Relaxed surfaces of CuSn2AlAs4 (I-42m)

Miller indices refer to the conventional cell with roughly a = 5.8 Å, c = 11.6 Å. A slab's termination, or an adsorbate's site, needn't be the most stable one. Unless it was free, the lattice is the bulk crystal's, which may come from another functional.

A (112) slab (4 Al, 16 As, 4 Cu and 8 Sn atoms), relaxed in r2SCAN with the first 16 atoms held:
32
Lattice="7.1143 0 0 0 8.2846 0 0 0 25.3745" pbc="T T F"
Al 4.703 0 10.508
Sn 1.145 2.071 10.508
Cu 4.703 4.142 10.508
Sn 1.145 6.213 10.508
As 5.731 2.125 11.244
As 5.731 6.16 11.244
As 2.5 4.142 11.411
As 2.437 0 11.499
Cu 2.291 0 13.875
Sn 5.848 2.071 13.875
Al 2.291 4.142 13.875
Sn 5.848 6.213 13.875
As 3.319 2.017 14.612
As 3.319 6.267 14.612
As 0.088 0 14.779
As 0.025 4.142 14.867
Sn 3.584 2.073 6.758
Sn 3.584 6.212 6.758
Cu 6.98 0 7.789
Al 6.992 4.142 7.805
As 1.063 2.022 7.865
As 1.063 6.263 7.865
As 4.664 0 8.065
As 4.614 4.142 8.125
Cu 6.896 4.142 17.216
Al 6.844 0 17.254
Sn 3.379 2.102 17.268
Sn 3.379 6.182 17.268
As 0.795 2.133 17.85
As 0.795 6.151 17.85
As 4.593 0 18.312
As 4.689 4.142 18.275

A (211) slab (5 Al, 20 As, 5 Cu and 10 Sn atoms), relaxed in r2SCAN with the first 14 atoms held:
40
Lattice="7.1143 0 0 -0.1211 10.9194 0 0 0 26.7928" pbc="T T F"
Cu 2.291 6.232 11.349
As 3.674 1.629 11.758
Sn 1.145 2.33 11.987
As 2.144 8.431 12.25
Al 6.993 9.348 12.626
As 1.262 4.785 12.936
Sn 5.848 5.446 13.265
As 6.905 0.708 13.561
Cu 4.703 1.545 13.904
As 5.965 7.861 14.313
Sn 3.436 8.562 14.543
As 4.556 3.743 14.805
Al 2.291 4.661 15.181
As 3.674 0.098 15.491
As 4.331 6.297 7.286
As 3.829 3.884 7.708
Al 2.532 7.766 8.16
As 2.415 10.168 8.168
Sn 1.395 3.984 8.582
Cu 0.36 10.729 9.176
As 0.984 6.373 9.342
Sn 5.58 7.008 9.52
As 7 2.089 9.615
Al 4.71 3.154 10.021
As 5.891 9.476 10.381
Sn 3.334 10.167 10.614
As 4.457 5.321 11.117
Sn 1.145 0.711 15.799
As 2.033 6.944 16.137
Cu 6.848 7.706 16.586
As 1.098 3.17 16.754
Sn 5.664 3.849 17.221
As 6.969 9.973 17.423
Al 4.838 0.058 17.762
Sn 3.887 7.362 17.976
Cu 2.632 2.484 18.325
As 6.106 6.201 18.323
As 4.782 2.162 19.02
Sn 1.633 0.15 19.316
As 3.67 9.462 19.435

A (102) slab (6 Al, 24 As, 6 Cu and 12 Sn atoms), relaxed in r2SCAN:
48
Lattice="5.8581 0 0 0 16.4648 0 0 0 24.8812" pbc="T T F"
As 1.585 2.139 6.937
As 1.411 6.046 7.114
As 1.578 14.295 7.065
As 1.562 10.377 7.159
Sn 0.436 0.037 7.807
Al 0.307 3.965 7.814
Cu 0.478 12.355 7.819
Sn 0.264 8.303 7.872
Cu 2.622 1.896 9.137
As 4.421 12.168 9.181
As 4.214 3.759 9.264
Sn 2.876 6.036 9.315
Al 2.77 10.317 9.276
Sn 2.877 14.296 9.322
As 4.257 0.111 9.494
As 4.206 8.284 9.573
As 1.393 1.833 11.224
Cu 5.793 8.139 11.339
As 1.365 10.062 11.304
Sn 5.739 3.977 11.445
As 1.323 6.192 11.439
Sn 5.793 12.266 11.426
Al 5.737 16.354 11.472
As 1.455 14.424 11.592
As 4.384 7.979 13.289
Sn 2.81 1.962 13.436
Al 2.808 6.049 13.409
As 4.252 16.212 13.442
Sn 2.864 10.138 13.455
Cu 2.864 14.264 13.542
As 4.294 12.342 13.577
As 4.322 4.105 13.657
As 1.277 14.119 15.308
As 1.328 5.828 15.387
As 1.285 2.18 15.617
Sn 5.807 8.108 15.559
Al 5.699 12.086 15.605
Sn 5.805 16.368 15.567
Cu 5.551 4.043 15.745
As 1.492 10.236 15.7
Sn 3.193 14.101 17.009
Al 3.237 1.974 17.067
Sn 3.365 5.902 17.074
Cu 3.407 10.048 17.062
As 4.491 12.027 17.722
As 4.507 8.108 17.816
As 4.34 16.358 17.768
As 4.514 3.8 17.944

A (110) slab (3 Al, 12 As, 3 Cu and 6 Sn atoms), relaxed in r2SCAN with the first 8 atoms held:
24
Lattice="7.1143 0 0 -2.2907 6.7355 0 0 0 24.6896" pbc="T T F"
Sn 3.557 0 11.336
As 6.086 0.736 11.282
Sn -1.145 3.368 11.336
As 1.384 4.104 11.39
Al 0 0 13.407
As 2.265 0.991 13.407
Cu 2.412 3.368 13.407
As 4.615 4.271 13.407
As 6.275 0.601 6.945
As 1.478 4.036 7.026
Sn -0.962 3.142 7.42
Sn 1.539 6.634 7.42
Cu 7.016 0.07 9.176
As 2.193 0.887 9.226
Al 2.403 3.374 9.244
As 4.69 4.373 9.226
As 1.289 4.172 15.35
As 6.061 0.754 15.514
Sn 3.504 0.05 15.577
Sn 5.905 3.402 15.577
Al 2.707 3.156 17.03
Cu -1.935 6.481 17.087
As 2.302 0.884 17.705
As 4.728 4.271 17.705

A (312) slab (6 Al, 24 As, 6 Cu and 12 Sn atoms), relaxed in r2SCAN with the first 16 atoms held:
48
Lattice="7.1143 0 0 -2.5329 15.8145 0 0 0 23.6204" pbc="T T F"
As 4.493 4.968 10.714
As -0.267 12.8 10.668
As 3.674 1.128 10.848
As -1.149 9.092 10.756
Sn 1.145 1.784 11.188
Cu 2.291 5.737 11.188
Sn 3.436 9.691 11.188
Al 4.581 13.645 11.188
As 2.144 7.762 12.433
As 1.262 4.053 12.52
As 4.372 15.743 12.479
As 3.553 11.904 12.612
Cu 4.703 0.699 12.952
Sn 5.848 4.652 12.952
Al -0.121 8.606 12.952
Sn 1.024 12.56 12.952
As 4.431 6.449 7.114
As 3.893 3.997 7.167
Sn 3.503 11.876 7.241
As -0.736 14.324 7.331
Sn 1.188 4.039 7.392
As -0.961 12 7.784
Al 2.593 7.594 8.259
Cu -2.41 15.705 8.264
As 2.289 9.955 8.828
As -0.087 2.101 8.86
As 3.414 13.926 9.007
As 1.069 6.002 9.153
Al 4.694 2.961 9.342
Sn 5.743 6.816 9.41
Sn 0.94 14.751 9.363
Cu 0.098 10.734 9.502
As 4.7 2.695 14.262
As 5.827 6.901 14.312
As -0.355 10.7 14.302
As 1.104 14.856 14.262
Al 2.404 3.573 14.73
Sn 3.257 7.429 14.845
Sn -1.486 15.445 14.821
Cu 4.458 11.544 14.878
Cu 0.224 5.907 15.739
Al 2.532 13.579 15.796
Sn 1.696 11.011 16.017
As 1.391 1.834 16.18
As 3.776 9.591 16.232
Sn 6.392 3.439 16.292
As 2.388 5.45 16.318
As 4.81 13.504 16.338

A (114) slab (5 Al, 20 As, 5 Cu and 10 Sn atoms), relaxed in r2SCAN with the first 12 atoms held:
40
Lattice="8.2846 0 0 4.1423 10.1039 0 0 0 26.1364" pbc="T T F"
As 6.267 7.346 11.734
As 10.302 7.346 11.734
Sn 6.213 9.976 11.883
Sn 10.356 9.976 11.883
Cu 4.142 3.226 13.068
Al 8.285 3.226 13.068
As 4.142 0.848 13.186
As 8.285 0.759 13.248
As 2.125 3.95 14.105
As 6.16 3.95 14.105
Sn 6.213 6.58 14.254
Sn 10.356 6.58 14.254
As 8.863 7.344 8.238
As 4.071 7.341 8.347
Sn 6.496 6.349 8.374
Cu 4.264 9.586 8.93
Al 8.365 9.608 8.891
Sn 2.182 3.438 9.189
As 6.367 0.687 9.314
As 2.122 0.668 9.373
Sn 6.297 3.499 9.494
Cu 8.278 6.655 10.559
Al 4.125 6.602 10.674
As 8.446 4.217 10.832
As 4.145 4.124 10.897
Al 8.253 9.998 15.402
Cu 4.1 9.958 15.486
As 8.287 7.505 15.614
As 4.148 7.576 15.579
As 2.008 0.6 16.47
As 6.185 0.514 16.572
Sn 6.263 3.215 16.695
Sn 2.073 3.297 16.691
Al 4.736 6.347 17.625
Cu 7.64 6.499 17.664
As 8.275 4.208 18.034
As 4.178 4.025 18.122
Sn 7.254 9.301 18.454
As 9.811 9.663 18.714
As 6.15 7.173 19.4

A (111) slab (6 Al, 24 As, 6 Cu and 12 Sn atoms), relaxed in r2SCAN with the first 19 atoms held:
48
Lattice="8.2846 0 0 -4.1423 12.2874 0 0 0 25.6038" pbc="T T F"
As 0 3.538 10.664
Cu 0 10.891 11.04
Al 4.142 10.891 11.04
As -2.017 12.082 11.466
As 2.017 12.082 11.466
Sn -2.071 7.47 12.015
Sn 2.071 7.47 12.015
As 0 9.02 12.513
As 4.142 8.984 12.614
Cu 0 4.049 12.99
Al 4.142 4.049 12.99
As 2.017 5.24 13.416
As 6.267 5.24 13.416
Sn 2.071 0.628 13.965
Sn 6.213 0.628 13.965
As 0 2.178 14.463
As 4.142 2.142 14.564
Al 0 9.495 14.94
Cu 4.142 9.495 14.94
As 2.078 1.166 7.514
As 6.206 1.166 7.514
Sn -2.081 8.875 7.622
Sn 2.081 8.875 7.622
Cu 0 0.189 7.803
Al 4.142 0.005 7.943
As 4.142 10.283 8.677
As 0 10.063 8.801
As -2.155 6.789 9.44
As 2.155 6.789 9.44
Al 0 5.693 9.564
Cu 4.142 5.576 9.65
Sn 2.045 1.987 9.978
Sn 6.239 1.987 9.978
As 4.142 3.464 10.593
As -2.129 10.711 15.407
As 2.129 10.711 15.407
Sn 2.123 6.108 15.931
Sn 6.161 6.108 15.931
As 4.142 7.676 16.506
As 0 7.589 16.56
Cu 4.142 2.464 16.945
Al 0 2.862 16.872
As 2.184 3.854 17.297
As 6.1 3.854 17.297
Sn -1.979 12.271 17.496
Sn 1.979 12.271 17.496
As 0 0.972 18.569
As 4.142 0.832 18.861

A (213) slab (5 Al, 20 As, 5 Cu and 10 Sn atoms), relaxed in r2SCAN with the first 16 atoms held:
40
Lattice="7.1143 0 0 2.4118 12.8751 0 0 0 24.7563" pbc="T T F"
Sn 1.145 1.118 10.39
As 4.849 11.735 10.806
Cu 4.703 3.117 10.932
As 5.731 0.978 11.115
Sn 1.145 5.116 11.474
As 2.5 2.881 11.804
Al 4.703 7.115 12.016
As 5.731 4.872 12.171
Sn 8.26 9.114 12.557
As 2.437 6.856 12.973
Cu 4.703 11.113 13.099
As 5.731 8.974 13.282
Sn 5.848 0.237 13.641
As 2.5 10.877 13.971
Al 2.291 2.236 14.183
As 5.731 12.868 14.338
As 5.484 0.065 7.565
Sn 3.583 1.813 7.692
As 0.538 1.468 7.786
Sn 3.44 6.277 7.751
Al 6.894 3.75 8.371
As 4.55 4.011 8.692
As 8.11 5.808 8.925
Sn 3.586 10.169 8.972
Cu 6.955 7.834 9.368
As 4.622 7.789 9.647
Al 7.173 12.004 9.844
As 8.195 9.738 9.986
Sn 5.689 4.332 14.78
As 7.084 2.061 15.048
Cu 2.225 6.146 15.225
As 3.209 4.016 15.552
Sn 5.816 8.104 15.795
As 7.139 5.897 16.283
As 3.207 7.96 16.278
Al 2.239 10.228 16.356
Cu 0.224 0.569 16.747
Sn 5.5 11.738 16.672
As 7.1 9.842 17.376
As 3.338 11.711 18.022

A (101) slab (6 Al, 24 As, 6 Cu and 12 Sn atoms), relaxed in r2SCAN with the first 24 atoms held:
48
Lattice="7.1143 0 0 -2.2907 10.6771 0 0 0 30.6597" pbc="T T F"
As 1.028 4.398 11.665
As 3.44 9.737 11.665
Cu 4.703 1.09 12.366
Cu 0 6.428 12.366
As 2.5 0.52 13.067
As 4.912 5.858 13.067
Sn 1.145 2.697 13.673
Sn 3.557 8.035 13.673
As 5.731 2.19 14.21
As 1.028 7.529 14.21
Al 4.703 4.304 14.979
Al 0 9.642 14.979
As 2.437 3.678 15.748
As 4.849 9.017 15.748
Sn 5.848 0.572 16.286
Sn 1.145 5.911 16.286
As 3.319 0.149 16.891
As 5.731 5.488 16.891
Cu 2.291 2.179 17.592
Cu 4.703 7.518 17.592
As 0.088 1.609 18.294
As 2.5 6.948 18.294
Sn 5.848 3.786 18.899
Sn 1.145 9.125 18.899
As 2.387 9.69 7.583
Sn 3.826 1.516 8.078
Cu 4.456 10.44 8.136
Sn -1.691 7.9 8.215
As 3.303 6.415 8.912
As 1.291 1.063 9.058
Al 2.301 8.536 9.749
Al 0.022 2.759 10.205
As 4.761 2.513 10.438
As 0.005 7.833 10.425
Sn 3.611 4.86 10.976
Sn -1.125 10.061 11.121
As -1.379 8.6 19.333
As 3.26 3.425 19.409
Al 0.031 0.009 20.198
Al 2.157 5.529 20.316
As 2.536 10.136 20.928
Sn 3.134 1.448 21.08
As -0.092 4.788 21.082
Sn -1.311 7.149 21.526
As 3.279 6.625 22.184
Cu 1.828 8.399 22.293
As 1.149 0.434 22.41
As -0.258 8.94 23.21
